Computed properties of CdSiF6 (R-3)

This crystal was modelled from CaSiF6 (R-3; itself a constructed crystal) by replacing Ca by Cd.

How was it computed?
r2SCAN: meta-GGA DFT (our DFT code), gave the structure
HSE06: hybrid DFT (VASP), at the r2SCAN geometry
PBEsol: plane-wave DFT (our DFT code), relaxed for itself

Computing times, on virtual CPUs of a shared AMD EPYC server
Method | k-points | One run
r2SCAN (our DFT code) | 6×6×6 | 46 s on 1 CPU
PBEsol (our DFT code) | 6×6×6 | 28 s on 1 CPU
r2SCAN+D3(BJ)-ATM (our DFT code) | 6×6×6 | 22 s on 1 CPU
DD-RSH-CAM (our DFT code) | 4×4×4 | 59 s on 1 CPU
HSE06 (VASP) | 3×3×3 | not given
RPA@r2SCAN (VASP) | n/a | not given
HSE06+BSE (VASP) | 4×4×4 | not given
One run is the wall time to compute the 8-atom cell from scratch, at fixed geometry with those k-points, plus any analysis of its bands, orbitals and charges, which differs between methods. One run of DD-RSH-CAM (our DFT code) leaves out the run for its permittivity. Semilocal runs correct the energies, forces and stresses of HSE06 (VASP) for a coarse k-mesh, and a single run's time leaves them out. The time of a method with +BSE in its name includes its semilocal bands and screening, but not the run whose gap it borrows. The RPA's time for a cell covers about twenty starts of its program, on the primitive cell and several k-meshes, which count as one run.

The HSE06 k-mesh is coarse, which can put its gap about 0.05 eV off.

Where are the atoms?
The crystal is trigonal (R-3). Its primitive cell in POSCAR format:
CdSiF6
1.0
2.504 1.4457 4.5402
-2.504 1.4457 4.5402
0 -2.8914 4.5402
F Si Cd
6 1 1
Direct
0.7053 0.1533 0.4261
0.2947 0.8467 0.5739
0.1533 0.4261 0.7053
0.8467 0.5739 0.2947
0.4261 0.7053 0.1533
0.5739 0.2947 0.8467
0.5 0.5 0.5
0 0 0

Cd has 6 F at 2.23 Å; Si has 6 F at 1.69 Å.

What does the calculation predict?
Property | r2SCAN | HSE06 | PBEsol
Band gap (eV) | 5.98 | 7.48 | 5.01
Formation energy (eV/atom) | −3.088 | n/a | −2.829
Volume per atom (Å³) | 12.33 | n/a | 12.70
Mean static permittivity | 5.2 | n/a | 5.6
Bulk modulus (GPa) | n/a | n/a | 22
Harmonic-mean electron mass (m_e) | 0.603 | 0.591 | 0.594

In r2SCAN the gap is indirect; the valence edge is mainly F p; the conduction edge is mainly Cd s. The hybrid DD-RSH-CAM in our DFT code disagrees on the band gap, giving 12.23 eV. Excitons were added by the Bethe-Salpeter equation (HSE06+BSE, in VASP), on PBEsol bands moved rigidly to the gap of HSE06. In tests, such excitons' binding energies lay up to 35% above those of published calculations. The ions are held still. In a polar crystal their screening weakens the real binding, at times severalfold if it is well under 1 eV. The equation's k-mesh and limited bands can put its refractive index 5% off, or 10% near the absorption edge. HSE06's gap is often 1 to 3 eV too narrow in a wide-gap crystal, and about 1 eV in a thin film, which puts the excitons too low by as much, and an index up to 15% too high. In HSE06+BSE, the lowest direct exciton's binding energy is 1.61 eV and the mean refractive index at 589 nm is 1.49. The binding energy counts from the smallest direct gap, and that exciton is dark or weak.

What is known of its stability?
At 0 K, r2SCAN finds no imaginary vibration at the zone centre. The RPA's numerical error is about 5 meV per atom in a crystal with a clear gap and 15 in one without, or at times three times that, so it doesn't resolve smaller differences. In RPA@r2SCAN (VASP), at the r2SCAN geometry, this crystal's formation energy from the elements is −3.002 eV/atom.